Relaxed crystal structures

K2ZnSiO4 (I-4), relaxed in r2SCAN:
{"group": "I-4", "cell": {"a": 5.567, "c": 7.429}, "sites": [["K", "2b", 0, 0, 0.5], ["K", "2d", 0, 0.5, 0.75], ["Zn", "2a", 0, 0, 0], ["Si", "2c", 0, 0.5, 0.25], ["O", "8g", 0.1149, 0.2821, 0.1294]]}

K4ZnBeO4 (I222), relaxed in r2SCAN:
{"group": "I222", "cell": {"a": 5.791, "b": 10.362, "c": 5.092}, "sites": [["K", "8k", 0.1464, 0.3471, 0.2452], ["Zn", "2a", 0, 0, 0], ["Be", "2c", 0, 0, 0.5], ["O", "8k", 0.165, 0.0899, 0.2875]]}

Li4ZnBeO4 (I-42m), relaxed in r2SCAN:
{"group": "I-42m", "cell": {"a": 4.319, "c": 8.966}, "sites": [["Zn", "2a", 0, 0, 0], ["Be", "2b", 0, 0, 0.5], ["Li", "4d", 0, 0.5, 0.25], ["Li", "4e", 0, 0, 0.2504], ["O", "8i", 0.2747, 0.2747, 0.1208]]}

Li4ZnBeO4 (I222), relaxed in r2SCAN:
{"group": "I222", "cell": {"a": 4.785, "b": 7.365, "c": 5.021}, "sites": [["Li", "8k", 0.1098, 0.3491, 0.2105], ["Zn", "2a", 0, 0, 0], ["Be", "2c", 0, 0, 0.5], ["O", "8k", 0.2169, 0.1081, 0.2955]]}

K3ZnAlO4 (I222), relaxed in r2SCAN:
{"group": "I222", "cell": {"a": 5.201, "b": 5.98, "c": 10.692}, "sites": [["K", "2a", 0, 0, 0], ["K", "4j", 0, 0.5, 0.2871], ["Zn", "2d", 0, 0.5, 0], ["Al", "2c", 0, 0, 0.5], ["O", "8k", 0.224, 0.1632, 0.589]]}

Na3ZnAlO4 (I222), relaxed in r2SCAN:
{"group": "I222", "cell": {"a": 5.11, "b": 5.36, "c": 9.411}, "sites": [["Na", "2a", 0, 0, 0], ["Na", "4j", 0, 0.5, 0.2909], ["Zn", "2d", 0, 0.5, 0], ["Al", "2c", 0, 0, 0.5], ["O", "8k", 0.2263, 0.1871, 0.5989]]}

Rb2ZnHfO4 (I-4), relaxed in r2SCAN:
{"group": "I-4", "cell": {"a": 5.966, "c": 8.245}, "sites": [["Rb", "2b", 0, 0, 0.5], ["Rb", "2d", 0, 0.5, 0.75], ["Zn", "2a", 0, 0, 0], ["Hf", "2c", 0, 0.5, 0.25], ["O", "8g", 0.1232, 0.2558, 0.1206]]}

Na4ZnBeO4 (I222), relaxed in r2SCAN:
{"group": "I222", "cell": {"a": 5.188, "b": 9.008, "c": 4.99}, "sites": [["Na", "8k", 0.1304, 0.3473, 0.2298], ["Zn", "2a", 0, 0, 0], ["Be", "2c", 0, 0, 0.5], ["O", "8k", 0.1896, 0.0994, 0.2912]]}

Sr2ZnBeO4 (I-4), relaxed in r2SCAN:
{"group": "I-4", "cell": {"a": 5.49, "c": 6.74}, "sites": [["Sr", "2b", 0, 0, 0.5], ["Sr", "2d", 0, 0.5, 0.75], ["Zn", "2a", 0, 0, 0], ["Be", "2c", 0, 0.5, 0.25], ["O", "8g", 0.1561, 0.2786, 0.1314]]}
